Relaxed structures from a DFT study of an adlayer of SiCl on Ir(111)

They can include metastable forms and reference structures, such as a clean host or a free molecule. Learned potentials proposed many of the starting structures, and made any amorphous part.

A slab (ClIr96Si), relaxed in rev-vdW-DF2 with the first 64 atoms held:
98
Lattice="10.9144 0 0 -5.4572 9.4522 0 0 0 30" pbc="T T F"
Ir 1.364 0.788 6
Ir 4.093 0.788 6
Ir 6.822 0.788 6
Ir 9.55 0.788 6
Ir 0 3.151 6
Ir 2.729 3.151 6
Ir 5.457 3.151 6
Ir 8.186 3.151 6
Ir -1.364 5.514 6
Ir 1.364 5.514 6
Ir 4.093 5.514 6
Ir 6.822 5.514 6
Ir -2.729 7.877 6
Ir 0 7.877 6
Ir 2.729 7.877 6
Ir 5.457 7.877 6
Ir 0 0 8.228
Ir 2.729 0 8.228
Ir 5.457 0 8.228
Ir 8.186 0 8.228
Ir -1.364 2.363 8.228
Ir 1.364 2.363 8.228
Ir 4.093 2.363 8.228
Ir 6.822 2.363 8.228
Ir -2.729 4.726 8.228
Ir 0 4.726 8.228
Ir 2.729 4.726 8.228
Ir 5.457 4.726 8.228
Ir -4.093 7.089 8.228
Ir -1.364 7.089 8.228
Ir 1.364 7.089 8.228
Ir 4.093 7.089 8.228
Ir 0 1.575 10.456
Ir 2.729 1.575 10.456
Ir 5.457 1.575 10.456
Ir 8.186 1.575 10.456
Ir -1.364 3.938 10.456
Ir 1.364 3.938 10.456
Ir 4.093 3.938 10.456
Ir 6.822 3.938 10.456
Ir -2.729 6.301 10.456
Ir 0 6.301 10.456
Ir 2.729 6.301 10.456
Ir 5.457 6.301 10.456
Ir -4.093 8.665 10.456
Ir -1.364 8.665 10.456
Ir 1.364 8.665 10.456
Ir 4.093 8.665 10.456
Ir 1.364 0.788 12.684
Ir 4.093 0.788 12.684
Ir 6.822 0.788 12.684
Ir 9.55 0.788 12.684
Ir 0 3.151 12.684
Ir 2.729 3.151 12.684
Ir 5.457 3.151 12.684
Ir 8.186 3.151 12.684
Ir -1.364 5.514 12.684
Ir 1.364 5.514 12.684
Ir 4.093 5.514 12.684
Ir 6.822 5.514 12.684
Ir -2.729 7.877 12.684
Ir 0 7.877 12.684
Ir 2.729 7.877 12.684
Ir 5.457 7.877 12.684
Ir 0.004 0.006 14.902
Ir -1.346 2.37 14.907
Ir 1.363 2.37 14.9
Ir 4.097 2.361 14.896
Ir 6.83 2.362 14.895
Ir -2.714 4.728 14.902
Ir 0.004 4.724 14.921
Ir 2.722 4.724 14.9
Ir 5.461 4.721 14.906
Ir -4.085 7.084 14.906
Ir -1.359 7.075 14.902
Ir 1.367 7.07 14.907
Ir 4.09 7.082 14.902
Ir 0.005 9.445 14.895
Ir -2.722 9.451 14.906
Ir 2.731 9.451 14.905
Ir 0.015 1.54 17.08
Ir 2.75 1.558 17.085
Ir 5.474 1.566 17.076
Ir 8.192 1.561 17.084
Ir 4.118 3.929 17.085
Ir 6.825 3.925 17.082
Ir -2.745 6.311 17.08
Ir 2.767 6.306 17.08
Ir 5.467 6.295 17.083
Ir -4.083 8.659 17.083
Ir -1.351 8.668 17.082
Ir 1.38 8.666 17.084
Ir 4.106 8.657 17.081
Ir -1.427 3.894 17.156
Ir 1.46 3.883 17.16
Ir 0.007 6.378 17.156
Si 0.023 4.713 18.797
Cl 0.019 4.715 20.837

A slab (ClIr96Si), relaxed in rev-vdW-DF2 with the first 64 atoms held:
98
Lattice="10.9144 0 0 -5.4572 9.4522 0 0 0 30" pbc="T T F"
Ir 1.364 0.788 6
Ir 4.093 0.788 6
Ir 6.822 0.788 6
Ir 9.55 0.788 6
Ir 0 3.151 6
Ir 2.729 3.151 6
Ir 5.457 3.151 6
Ir 8.186 3.151 6
Ir -1.364 5.514 6
Ir 1.364 5.514 6
Ir 4.093 5.514 6
Ir 6.822 5.514 6
Ir -2.729 7.877 6
Ir 0 7.877 6
Ir 2.729 7.877 6
Ir 5.457 7.877 6
Ir 0 0 8.228
Ir 2.729 0 8.228
Ir 5.457 0 8.228
Ir 8.186 0 8.228
Ir -1.364 2.363 8.228
Ir 1.364 2.363 8.228
Ir 4.093 2.363 8.228
Ir 6.822 2.363 8.228
Ir -2.729 4.726 8.228
Ir 0 4.726 8.228
Ir 2.729 4.726 8.228
Ir 5.457 4.726 8.228
Ir -4.093 7.089 8.228
Ir -1.364 7.089 8.228
Ir 1.364 7.089 8.228
Ir 4.093 7.089 8.228
Ir 0 1.575 10.456
Ir 2.729 1.575 10.456
Ir 5.457 1.575 10.456
Ir 8.186 1.575 10.456
Ir -1.364 3.938 10.456
Ir 1.364 3.938 10.456
Ir 4.093 3.938 10.456
Ir 6.822 3.938 10.456
Ir -2.729 6.301 10.456
Ir 0 6.301 10.456
Ir 2.729 6.301 10.456
Ir 5.457 6.301 10.456
Ir -4.093 8.665 10.456
Ir -1.364 8.665 10.456
Ir 1.364 8.665 10.456
Ir 4.093 8.665 10.456
Ir 1.364 0.788 12.684
Ir 4.093 0.788 12.684
Ir 6.822 0.788 12.684
Ir 9.55 0.788 12.684
Ir 0 3.151 12.684
Ir 2.729 3.151 12.684
Ir 5.457 3.151 12.684
Ir 8.186 3.151 12.684
Ir -1.364 5.514 12.684
Ir 1.364 5.514 12.684
Ir 4.093 5.514 12.684
Ir 6.822 5.514 12.684
Ir -2.729 7.877 12.684
Ir 0 7.877 12.684
Ir 2.729 7.877 12.684
Ir 5.457 7.877 12.684
Ir 0 0.003 14.903
Ir 5.468 0.005 14.904
Ir 1.362 2.362 14.903
Ir 4.106 2.362 14.903
Ir 6.839 2.368 14.92
Ir 9.545 2.366 14.918
Ir 0.005 4.722 14.884
Ir 2.732 4.723 14.905
Ir 5.457 4.726 14.886
Ir 8.191 4.709 14.92
Ir -4.086 7.078 14.903
Ir -1.363 7.077 14.904
Ir 1.368 7.087 14.904
Ir 4.097 7.088 14.905
Ir -2.724 9.449 14.894
Ir 2.735 9.45 14.884
Ir 0.043 1.551 17.092
Ir 2.743 1.568 17.078
Ir 5.439 1.553 17.089
Ir 1.38 3.935 17.079
Ir 4.1 3.933 17.078
Ir -2.719 6.328 17.089
Ir 0.015 6.293 17.078
Ir 2.736 6.297 17.083
Ir 5.465 6.298 17.078
Ir -4.079 8.656 17.078
Ir -1.349 8.656 17.081
Ir 1.379 8.655 17.078
Ir 4.104 8.652 17.079
Ir 8.203 1.513 17.168
Ir -1.302 3.955 17.168
Ir 6.781 3.962 17.174
Si 8.193 3.146 18.845
Cl 8.187 3.146 20.883

A slab (Cl2Ir96Si2), relaxed in rev-vdW-DF2 with the first 64 atoms held:
100
Lattice="10.9144 0 0 -5.4572 9.4522 0 0 0 30" pbc="T T F"
Ir 1.364 0.788 6
Ir 4.093 0.788 6
Ir 6.822 0.788 6
Ir 9.55 0.788 6
Ir 0 3.151 6
Ir 2.729 3.151 6
Ir 5.457 3.151 6
Ir 8.186 3.151 6
Ir -1.364 5.514 6
Ir 1.364 5.514 6
Ir 4.093 5.514 6
Ir 6.822 5.514 6
Ir -2.729 7.877 6
Ir 0 7.877 6
Ir 2.729 7.877 6
Ir 5.457 7.877 6
Ir 0 0 8.228
Ir 2.729 0 8.228
Ir 5.457 0 8.228
Ir 8.186 0 8.228
Ir -1.364 2.363 8.228
Ir 1.364 2.363 8.228
Ir 4.093 2.363 8.228
Ir 6.822 2.363 8.228
Ir -2.729 4.726 8.228
Ir 0 4.726 8.228
Ir 2.729 4.726 8.228
Ir 5.457 4.726 8.228
Ir -4.093 7.089 8.228
Ir -1.364 7.089 8.228
Ir 1.364 7.089 8.228
Ir 4.093 7.089 8.228
Ir 0 1.575 10.456
Ir 2.729 1.575 10.456
Ir 5.457 1.575 10.456
Ir 8.186 1.575 10.456
Ir -1.364 3.938 10.456
Ir 1.364 3.938 10.456
Ir 4.093 3.938 10.456
Ir 6.822 3.938 10.456
Ir -2.729 6.301 10.456
Ir 0 6.301 10.456
Ir 2.729 6.301 10.456
Ir 5.457 6.301 10.456
Ir -4.093 8.665 10.456
Ir -1.364 8.665 10.456
Ir 1.364 8.665 10.456
Ir 4.093 8.665 10.456
Ir 1.364 0.788 12.684
Ir 4.093 0.788 12.684
Ir 6.822 0.788 12.684
Ir 9.55 0.788 12.684
Ir 0 3.151 12.684
Ir 2.729 3.151 12.684
Ir 5.457 3.151 12.684
Ir 8.186 3.151 12.684
Ir -1.364 5.514 12.684
Ir 1.364 5.514 12.684
Ir 4.093 5.514 12.684
Ir 6.822 5.514 12.684
Ir -2.729 7.877 12.684
Ir 0 7.877 12.684
Ir 2.729 7.877 12.684
Ir 5.457 7.877 12.684
Ir 0.008 0.008 14.894
Ir 2.748 0.007 14.907
Ir 5.455 0.003 14.894
Ir 8.187 -0.001 14.9
Ir -1.347 2.369 14.91
Ir 1.373 2.374 14.901
Ir 4.096 2.361 14.912
Ir 6.818 2.364 14.894
Ir -2.721 4.724 14.904
Ir 0.009 4.721 14.924
Ir 2.723 4.713 14.901
Ir 5.461 4.706 14.907
Ir -4.086 7.085 14.91
Ir -1.359 7.083 14.904
Ir 1.368 7.072 14.91
Ir 4.09 7.078 14.894
Ir 0.003 1.534 17.078
Ir 8.201 1.56 17.086
Ir 6.846 3.938 17.079
Ir -2.747 6.312 17.082
Ir 2.766 6.32 17.078
Ir 5.468 6.304 17.083
Ir -1.351 8.643 17.079
Ir -4.09 8.654 17.083
Ir 1.385 8.659 17.086
Ir 4.108 8.656 17.075
Ir 2.67 1.522 17.154
Ir 5.548 1.523 17.158
Ir -1.425 3.896 17.156
Ir 1.421 3.906 17.154
Ir 4.11 4.015 17.154
Ir 0.006 6.376 17.156
Si 4.111 2.353 18.797
Si -0.001 4.726 18.809
Cl 4.087 2.365 20.837
Cl 0.02 4.714 20.85

A slab (Cl2Ir96Si2), relaxed in rev-vdW-DF2 with the first 64 atoms held:
100
Lattice="10.9144 0 0 -5.4572 9.4522 0 0 0 30" pbc="T T F"
Ir 1.364 0.788 6
Ir 4.093 0.788 6
Ir 6.822 0.788 6
Ir 9.55 0.788 6
Ir 0 3.151 6
Ir 2.729 3.151 6
Ir 5.457 3.151 6
Ir 8.186 3.151 6
Ir -1.364 5.514 6
Ir 1.364 5.514 6
Ir 4.093 5.514 6
Ir 6.822 5.514 6
Ir -2.729 7.877 6
Ir 0 7.877 6
Ir 2.729 7.877 6
Ir 5.457 7.877 6
Ir 0 0 8.228
Ir 2.729 0 8.228
Ir 5.457 0 8.228
Ir 8.186 0 8.228
Ir -1.364 2.363 8.228
Ir 1.364 2.363 8.228
Ir 4.093 2.363 8.228
Ir 6.822 2.363 8.228
Ir -2.729 4.726 8.228
Ir 0 4.726 8.228
Ir 2.729 4.726 8.228
Ir 5.457 4.726 8.228
Ir -4.093 7.089 8.228
Ir -1.364 7.089 8.228
Ir 1.364 7.089 8.228
Ir 4.093 7.089 8.228
Ir 0 1.575 10.456
Ir 2.729 1.575 10.456
Ir 5.457 1.575 10.456
Ir 8.186 1.575 10.456
Ir -1.364 3.938 10.456
Ir 1.364 3.938 10.456
Ir 4.093 3.938 10.456
Ir 6.822 3.938 10.456
Ir -2.729 6.301 10.456
Ir 0 6.301 10.456
Ir 2.729 6.301 10.456
Ir 5.457 6.301 10.456
Ir -4.093 8.665 10.456
Ir -1.364 8.665 10.456
Ir 1.364 8.665 10.456
Ir 4.093 8.665 10.456
Ir 1.364 0.788 12.684
Ir 4.093 0.788 12.684
Ir 6.822 0.788 12.684
Ir 9.55 0.788 12.684
Ir 0 3.151 12.684
Ir 2.729 3.151 12.684
Ir 5.457 3.151 12.684
Ir 8.186 3.151 12.684
Ir -1.364 5.514 12.684
Ir 1.364 5.514 12.684
Ir 4.093 5.514 12.684
Ir 6.822 5.514 12.684
Ir -2.729 7.877 12.684
Ir 0 7.877 12.684
Ir 2.729 7.877 12.684
Ir 5.457 7.877 12.684
Ir 0.015 0.009 14.902
Ir 4.095 2.344 14.899
Ir -1.343 2.368 14.909
Ir 1.364 2.358 14.905
Ir 6.822 2.357 14.895
Ir -2.714 4.735 14.902
Ir 0.006 4.724 14.924
Ir 2.724 4.72 14.891
Ir 5.458 4.722 14.91
Ir -4.071 7.094 14.909
Ir -1.364 7.084 14.905
Ir 1.366 7.071 14.899
Ir 4.093 7.083 14.895
Ir -0.005 9.446 14.891
Ir 2.73 9.448 14.91
Ir -2.722 9.45 14.924
Ir -0.016 1.556 17.078
Ir 5.495 1.577 17.073
Ir 8.186 1.56 17.082
Ir 4.114 3.933 17.085
Ir 6.82 3.925 17.081
Ir -2.745 6.282 17.077
Ir 2.766 6.303 17.073
Ir 5.458 6.286 17.082
Ir 1.386 8.659 17.085
Ir 4.092 8.652 17.081
Ir 2.748 1.63 17.156
Ir -1.435 3.892 17.156
Ir 1.448 3.903 17.158
Ir 0.02 6.356 17.155
Ir -4.163 8.618 17.156
Ir -1.281 8.629 17.158
Si 0.007 4.701 18.806
Si -2.72 9.427 18.806
Cl 0.007 4.693 20.846
Cl -2.72 9.42 20.846

A slab (Cl2Ir96Si2), relaxed in rev-vdW-DF2 with the first 64 atoms held:
100
Lattice="10.9144 0 0 -5.4572 9.4522 0 0 0 30" pbc="T T F"
Ir 1.364 0.788 6
Ir 4.093 0.788 6
Ir 6.822 0.788 6
Ir 9.55 0.788 6
Ir 0 3.151 6
Ir 2.729 3.151 6
Ir 5.457 3.151 6
Ir 8.186 3.151 6
Ir -1.364 5.514 6
Ir 1.364 5.514 6
Ir 4.093 5.514 6
Ir 6.822 5.514 6
Ir -2.729 7.877 6
Ir 0 7.877 6
Ir 2.729 7.877 6
Ir 5.457 7.877 6
Ir 0 0 8.228
Ir 2.729 0 8.228
Ir 5.457 0 8.228
Ir 8.186 0 8.228
Ir -1.364 2.363 8.228
Ir 1.364 2.363 8.228
Ir 4.093 2.363 8.228
Ir 6.822 2.363 8.228
Ir -2.729 4.726 8.228
Ir 0 4.726 8.228
Ir 2.729 4.726 8.228
Ir 5.457 4.726 8.228
Ir -4.093 7.089 8.228
Ir -1.364 7.089 8.228
Ir 1.364 7.089 8.228
Ir 4.093 7.089 8.228
Ir 0 1.575 10.456
Ir 2.729 1.575 10.456
Ir 5.457 1.575 10.456
Ir 8.186 1.575 10.456
Ir -1.364 3.938 10.456
Ir 1.364 3.938 10.456
Ir 4.093 3.938 10.456
Ir 6.822 3.938 10.456
Ir -2.729 6.301 10.456
Ir 0 6.301 10.456
Ir 2.729 6.301 10.456
Ir 5.457 6.301 10.456
Ir -4.093 8.665 10.456
Ir -1.364 8.665 10.456
Ir 1.364 8.665 10.456
Ir 4.093 8.665 10.456
Ir 1.364 0.788 12.684
Ir 4.093 0.788 12.684
Ir 6.822 0.788 12.684
Ir 9.55 0.788 12.684
Ir 0 3.151 12.684
Ir 2.729 3.151 12.684
Ir 5.457 3.151 12.684
Ir 8.186 3.151 12.684
Ir -1.364 5.514 12.684
Ir 1.364 5.514 12.684
Ir 4.093 5.514 12.684
Ir 6.822 5.514 12.684
Ir -2.729 7.877 12.684
Ir 0 7.877 12.684
Ir 2.729 7.877 12.684
Ir 5.457 7.877 12.684
Ir 0.013 0.015 14.926
Ir 2.721 0.004 14.91
Ir 5.456 0 14.896
Ir 8.212 0.005 14.903
Ir 1.358 2.344 14.926
Ir -1.361 2.361 14.912
Ir 4.099 2.357 14.885
Ir 6.834 2.364 14.905
Ir -2.723 4.715 14.905
Ir 0.008 4.701 14.903
Ir 2.725 4.713 14.899
Ir 5.466 4.721 14.91
Ir -4.084 7.087 14.885
Ir -1.365 7.09 14.896
Ir 1.366 7.088 14.898
Ir 4.102 7.099 14.899
Ir 8.116 1.534 17.145
Ir 5.458 1.566 17.073
Ir 4.1 3.934 17.077
Ir -1.363 4.02 17.145
Ir 1.397 3.978 17.082
Ir 6.798 3.952 17.083
Ir -2.72 6.306 17.073
Ir 0.014 6.304 17.079
Ir 2.741 6.295 17.078
Ir 5.465 6.298 17.077
Ir -1.325 8.642 17.088
Ir 4.074 8.616 17.082
Ir 1.37 8.651 17.079
Ir 2.792 1.603 17.161
Ir -4.085 8.596 17.161
Ir 0.021 1.563 17.296
Si 9.408 2.445 18.844
Si 1.523 0.696 18.885
Cl 1.625 0.64 20.919
Cl 9.282 2.516 20.879

A slab (Cl3Ir96Si3), relaxed in rev-vdW-DF2 with the first 64 atoms held:
102
Lattice="10.9144 0 0 -5.4572 9.4522 0 0 0 30" pbc="T T F"
Ir 1.364 0.788 6
Ir 4.093 0.788 6
Ir 6.822 0.788 6
Ir 9.55 0.788 6
Ir 0 3.151 6
Ir 2.729 3.151 6
Ir 5.457 3.151 6
Ir 8.186 3.151 6
Ir -1.364 5.514 6
Ir 1.364 5.514 6
Ir 4.093 5.514 6
Ir 6.822 5.514 6
Ir -2.729 7.877 6
Ir 0 7.877 6
Ir 2.729 7.877 6
Ir 5.457 7.877 6
Ir 0 0 8.228
Ir 2.729 0 8.228
Ir 5.457 0 8.228
Ir 8.186 0 8.228
Ir -1.364 2.363 8.228
Ir 1.364 2.363 8.228
Ir 4.093 2.363 8.228
Ir 6.822 2.363 8.228
Ir -2.729 4.726 8.228
Ir 0 4.726 8.228
Ir 2.729 4.726 8.228
Ir 5.457 4.726 8.228
Ir -4.093 7.089 8.228
Ir -1.364 7.089 8.228
Ir 1.364 7.089 8.228
Ir 4.093 7.089 8.228
Ir 0 1.575 10.456
Ir 2.729 1.575 10.456
Ir 5.457 1.575 10.456
Ir 8.186 1.575 10.456
Ir -1.364 3.938 10.456
Ir 1.364 3.938 10.456
Ir 4.093 3.938 10.456
Ir 6.822 3.938 10.456
Ir -2.729 6.301 10.456
Ir 0 6.301 10.456
Ir 2.729 6.301 10.456
Ir 5.457 6.301 10.456
Ir -4.093 8.665 10.456
Ir -1.364 8.665 10.456
Ir 1.364 8.665 10.456
Ir 4.093 8.665 10.456
Ir 1.364 0.788 12.684
Ir 4.093 0.788 12.684
Ir 6.822 0.788 12.684
Ir 9.55 0.788 12.684
Ir 0 3.151 12.684
Ir 2.729 3.151 12.684
Ir 5.457 3.151 12.684
Ir 8.186 3.151 12.684
Ir -1.364 5.514 12.684
Ir 1.364 5.514 12.684
Ir 4.093 5.514 12.684
Ir 6.822 5.514 12.684
Ir -2.729 7.877 12.684
Ir 0 7.877 12.684
Ir 2.729 7.877 12.684
Ir 5.457 7.877 12.684
Ir 5.466 -0.001 14.905
Ir -1.355 2.347 14.903
Ir 1.376 2.363 14.899
Ir 4.094 2.367 14.907
Ir 6.827 2.357 14.897
Ir 0.011 4.731 14.9
Ir 2.737 4.733 14.913
Ir 5.464 4.733 14.904
Ir 8.183 4.726 14.898
Ir -1.364 7.087 14.897
Ir 1.382 7.084 14.908
Ir 4.101 7.085 14.908
Ir 6.818 7.083 14.912
Ir -2.725 9.44 14.907
Ir 2.739 9.441 14.915
Ir 5.452 9.442 14.902
Ir 0.031 1.589 17.076
Ir 2.74 1.551 17.078
Ir 5.449 1.575 17.08
Ir -1.352 3.926 17.084
Ir 6.847 3.909 17.078
Ir -0.015 6.304 17.079
Ir 2.729 6.337 17.141
Ir 5.436 6.266 17.144
Ir 1.304 8.629 17.149
Ir 4.153 8.639 17.147
Ir -1.339 8.667 17.078
Ir 8.196 1.643 17.154
Ir 1.308 3.899 17.155
Ir 4.179 3.884 17.155
Ir -2.647 6.251 17.157
Ir -4.078 8.738 17.155
Si 2.756 4.701 18.805
Si -4.062 7.091 18.807
Si 2.729 9.44 18.807
Cl 2.769 4.741 20.847
Cl 6.794 7.089 20.849
Cl 2.754 9.402 20.848

A slab (Cl3Ir96Si3), relaxed in rev-vdW-DF2 with the first 64 atoms held:
102
Lattice="10.9144 0 0 -5.4572 9.4522 0 0 0 30" pbc="T T F"
Ir 1.364 0.788 6
Ir 4.093 0.788 6
Ir 6.822 0.788 6
Ir 9.55 0.788 6
Ir 0 3.151 6
Ir 2.729 3.151 6
Ir 5.457 3.151 6
Ir 8.186 3.151 6
Ir -1.364 5.514 6
Ir 1.364 5.514 6
Ir 4.093 5.514 6
Ir 6.822 5.514 6
Ir -2.729 7.877 6
Ir 0 7.877 6
Ir 2.729 7.877 6
Ir 5.457 7.877 6
Ir 0 0 8.228
Ir 2.729 0 8.228
Ir 5.457 0 8.228
Ir 8.186 0 8.228
Ir -1.364 2.363 8.228
Ir 1.364 2.363 8.228
Ir 4.093 2.363 8.228
Ir 6.822 2.363 8.228
Ir -2.729 4.726 8.228
Ir 0 4.726 8.228
Ir 2.729 4.726 8.228
Ir 5.457 4.726 8.228
Ir -4.093 7.089 8.228
Ir -1.364 7.089 8.228
Ir 1.364 7.089 8.228
Ir 4.093 7.089 8.228
Ir 0 1.575 10.456
Ir 2.729 1.575 10.456
Ir 5.457 1.575 10.456
Ir 8.186 1.575 10.456
Ir -1.364 3.938 10.456
Ir 1.364 3.938 10.456
Ir 4.093 3.938 10.456
Ir 6.822 3.938 10.456
Ir -2.729 6.301 10.456
Ir 0 6.301 10.456
Ir 2.729 6.301 10.456
Ir 5.457 6.301 10.456
Ir -4.093 8.665 10.456
Ir -1.364 8.665 10.456
Ir 1.364 8.665 10.456
Ir 4.093 8.665 10.456
Ir 1.364 0.788 12.684
Ir 4.093 0.788 12.684
Ir 6.822 0.788 12.684
Ir 9.55 0.788 12.684
Ir 0 3.151 12.684
Ir 2.729 3.151 12.684
Ir 5.457 3.151 12.684
Ir 8.186 3.151 12.684
Ir -1.364 5.514 12.684
Ir 1.364 5.514 12.684
Ir 4.093 5.514 12.684
Ir 6.822 5.514 12.684
Ir -2.729 7.877 12.684
Ir 0 7.877 12.684
Ir 2.729 7.877 12.684
Ir 5.457 7.877 12.684
Ir 8.179 0.003 14.904
Ir -1.371 2.375 14.892
Ir 1.372 2.359 14.899
Ir 4.112 2.372 14.889
Ir 6.825 2.363 14.913
Ir -0.014 4.726 14.892
Ir 2.744 4.723 14.893
Ir 5.484 4.721 14.917
Ir -4.075 7.068 14.917
Ir -1.363 7.086 14.913
Ir 1.358 7.093 14.904
Ir 4.091 7.091 14.883
Ir -5.447 9.44 14.893
Ir -2.727 9.431 14.889
Ir 0.012 9.445 14.914
Ir -2.729 4.726 14.95
Ir 5.406 1.547 17.138
Ir 8.293 1.514 17.147
Ir 0.03 1.565 17.077
Ir 2.739 1.569 17.074
Ir -1.29 3.896 17.078
Ir 1.389 3.918 17.076
Ir 4.058 3.927 17.074
Ir 0.107 6.239 17.147
Ir 2.758 6.289 17.071
Ir 1.403 8.642 17.079
Ir 4.118 8.646 17.071
Ir -4.101 8.701 17.074
Ir -1.366 8.723 17.138
Ir 5.415 6.326 17.154
Ir 6.841 3.922 17.292
Ir -2.705 6.293 17.292
Si 6.855 2.142 18.841
Si -1.157 7.169 18.841
Si 6.69 5.589 18.922
Cl 6.845 1.982 20.878
Cl -1.023 7.257 20.877
Cl 6.559 5.664 20.954

A slab (Cl3Ir96Si3), relaxed in rev-vdW-DF2 with the first 64 atoms held:
102
Lattice="10.9144 0 0 -5.4572 9.4522 0 0 0 30" pbc="T T F"
Ir 1.364 0.788 6
Ir 4.093 0.788 6
Ir 6.822 0.788 6
Ir 9.55 0.788 6
Ir 0 3.151 6
Ir 2.729 3.151 6
Ir 5.457 3.151 6
Ir 8.186 3.151 6
Ir -1.364 5.514 6
Ir 1.364 5.514 6
Ir 4.093 5.514 6
Ir 6.822 5.514 6
Ir -2.729 7.877 6
Ir 0 7.877 6
Ir 2.729 7.877 6
Ir 5.457 7.877 6
Ir 0 0 8.228
Ir 2.729 0 8.228
Ir 5.457 0 8.228
Ir 8.186 0 8.228
Ir -1.364 2.363 8.228
Ir 1.364 2.363 8.228
Ir 4.093 2.363 8.228
Ir 6.822 2.363 8.228
Ir -2.729 4.726 8.228
Ir 0 4.726 8.228
Ir 2.729 4.726 8.228
Ir 5.457 4.726 8.228
Ir -4.093 7.089 8.228
Ir -1.364 7.089 8.228
Ir 1.364 7.089 8.228
Ir 4.093 7.089 8.228
Ir 0 1.575 10.456
Ir 2.729 1.575 10.456
Ir 5.457 1.575 10.456
Ir 8.186 1.575 10.456
Ir -1.364 3.938 10.456
Ir 1.364 3.938 10.456
Ir 4.093 3.938 10.456
Ir 6.822 3.938 10.456
Ir -2.729 6.301 10.456
Ir 0 6.301 10.456
Ir 2.729 6.301 10.456
Ir 5.457 6.301 10.456
Ir -4.093 8.665 10.456
Ir -1.364 8.665 10.456
Ir 1.364 8.665 10.456
Ir 4.093 8.665 10.456
Ir 1.364 0.788 12.684
Ir 4.093 0.788 12.684
Ir 6.822 0.788 12.684
Ir 9.55 0.788 12.684
Ir 0 3.151 12.684
Ir 2.729 3.151 12.684
Ir 5.457 3.151 12.684
Ir 8.186 3.151 12.684
Ir -1.364 5.514 12.684
Ir 1.364 5.514 12.684
Ir 4.093 5.514 12.684
Ir 6.822 5.514 12.684
Ir -2.729 7.877 12.684
Ir 0 7.877 12.684
Ir 2.729 7.877 12.684
Ir 5.457 7.877 12.684
Ir 5.448 0 14.894
Ir -1.346 2.368 14.909
Ir 1.372 2.37 14.894
Ir 4.093 2.363 14.916
Ir 6.817 2.371 14.894
Ir -2.726 4.734 14.904
Ir 0.008 4.721 14.915
Ir 2.726 4.716 14.894
Ir 5.473 4.716 14.912
Ir -4.085 7.084 14.929
Ir -1.37 7.083 14.904
Ir 1.37 7.071 14.909
Ir 4.101 7.083 14.895
Ir -5.448 9.448 14.895
Ir -2.712 9.443 14.912
Ir 2.735 9.448 14.903
Ir 0.005 1.545 17.076
Ir 8.201 1.562 17.084
Ir 6.846 3.91 17.073
Ir 2.758 6.312 17.076
Ir -1.327 8.658 17.073
Ir 1.384 8.658 17.084
Ir 4.079 8.672 17.075
Ir 2.678 1.539 17.154
Ir 5.549 1.522 17.159
Ir -1.418 3.885 17.154
Ir 1.418 3.907 17.152
Ir 4.099 4 17.154
Ir -2.67 6.268 17.157
Ir 5.404 6.274 17.154
Ir 0.019 6.375 17.154
Ir -4.095 8.725 17.154
Si 4.119 2.348 18.803
Si -0.006 4.729 18.808
Si -4.088 7.086 18.815
Cl 4.096 2.361 20.845
Cl -0.009 4.731 20.85
Cl -4.067 7.075 20.857

A slab (Cl3Ir96Si3), relaxed in rev-vdW-DF2 with the first 64 atoms held:
102
Lattice="10.9144 0 0 -5.4572 9.4522 0 0 0 30" pbc="T T F"
Ir 1.364 0.788 6
Ir 4.093 0.788 6
Ir 6.822 0.788 6
Ir 9.55 0.788 6
Ir 0 3.151 6
Ir 2.729 3.151 6
Ir 5.457 3.151 6
Ir 8.186 3.151 6
Ir -1.364 5.514 6
Ir 1.364 5.514 6
Ir 4.093 5.514 6
Ir 6.822 5.514 6
Ir -2.729 7.877 6
Ir 0 7.877 6
Ir 2.729 7.877 6
Ir 5.457 7.877 6
Ir 0 0 8.228
Ir 2.729 0 8.228
Ir 5.457 0 8.228
Ir 8.186 0 8.228
Ir -1.364 2.363 8.228
Ir 1.364 2.363 8.228
Ir 4.093 2.363 8.228
Ir 6.822 2.363 8.228
Ir -2.729 4.726 8.228
Ir 0 4.726 8.228
Ir 2.729 4.726 8.228
Ir 5.457 4.726 8.228
Ir -4.093 7.089 8.228
Ir -1.364 7.089 8.228
Ir 1.364 7.089 8.228
Ir 4.093 7.089 8.228
Ir 0 1.575 10.456
Ir 2.729 1.575 10.456
Ir 5.457 1.575 10.456
Ir 8.186 1.575 10.456
Ir -1.364 3.938 10.456
Ir 1.364 3.938 10.456
Ir 4.093 3.938 10.456
Ir 6.822 3.938 10.456
Ir -2.729 6.301 10.456
Ir 0 6.301 10.456
Ir 2.729 6.301 10.456
Ir 5.457 6.301 10.456
Ir -4.093 8.665 10.456
Ir -1.364 8.665 10.456
Ir 1.364 8.665 10.456
Ir 4.093 8.665 10.456
Ir 1.364 0.788 12.684
Ir 4.093 0.788 12.684
Ir 6.822 0.788 12.684
Ir 9.55 0.788 12.684
Ir 0 3.151 12.684
Ir 2.729 3.151 12.684
Ir 5.457 3.151 12.684
Ir 8.186 3.151 12.684
Ir -1.364 5.514 12.684
Ir 1.364 5.514 12.684
Ir 4.093 5.514 12.684
Ir 6.822 5.514 12.684
Ir -2.729 7.877 12.684
Ir 0 7.877 12.684
Ir 2.729 7.877 12.684
Ir 5.457 7.877 12.684
Ir 0.012 0.002 14.912
Ir 2.734 0.006 14.913
Ir 5.459 0.012 14.932
Ir 8.187 0.01 14.898
Ir 1.361 2.346 14.887
Ir 4.104 2.346 14.925
Ir 9.546 2.349 14.904
Ir 6.828 2.356 14.916
Ir -0.004 4.716 14.897
Ir 2.736 4.718 14.902
Ir 5.458 4.714 14.902
Ir 8.189 4.714 14.91
Ir -4.088 7.1 14.894
Ir -1.365 7.085 14.879
Ir 1.369 7.101 14.889
Ir 4.115 7.096 14.897
Ir 8.246 1.545 17.141
Ir 0.014 1.656 17.139
Ir 1.373 3.947 17.075
Ir -1.331 3.965 17.079
Ir 4.075 3.987 17.08
Ir 6.832 4.017 17.147
Ir -2.709 6.303 17.075
Ir 0.016 6.29 17.069
Ir 2.736 6.293 17.073
Ir 5.474 6.284 17.073
Ir 1.396 8.608 17.079
Ir 4.039 8.612 17.148
Ir 2.714 1.635 17.154
Ir -4.03 8.609 17.17
Ir -1.321 8.591 17.162
Ir 5.456 1.567 17.284
Si 10.902 0.012 18.798
Si 6.97 2.448 18.848
Si 3.95 0.69 18.875
Cl 10.855 0.049 20.84
Cl 3.847 0.642 20.91
Cl 7.107 2.491 20.884
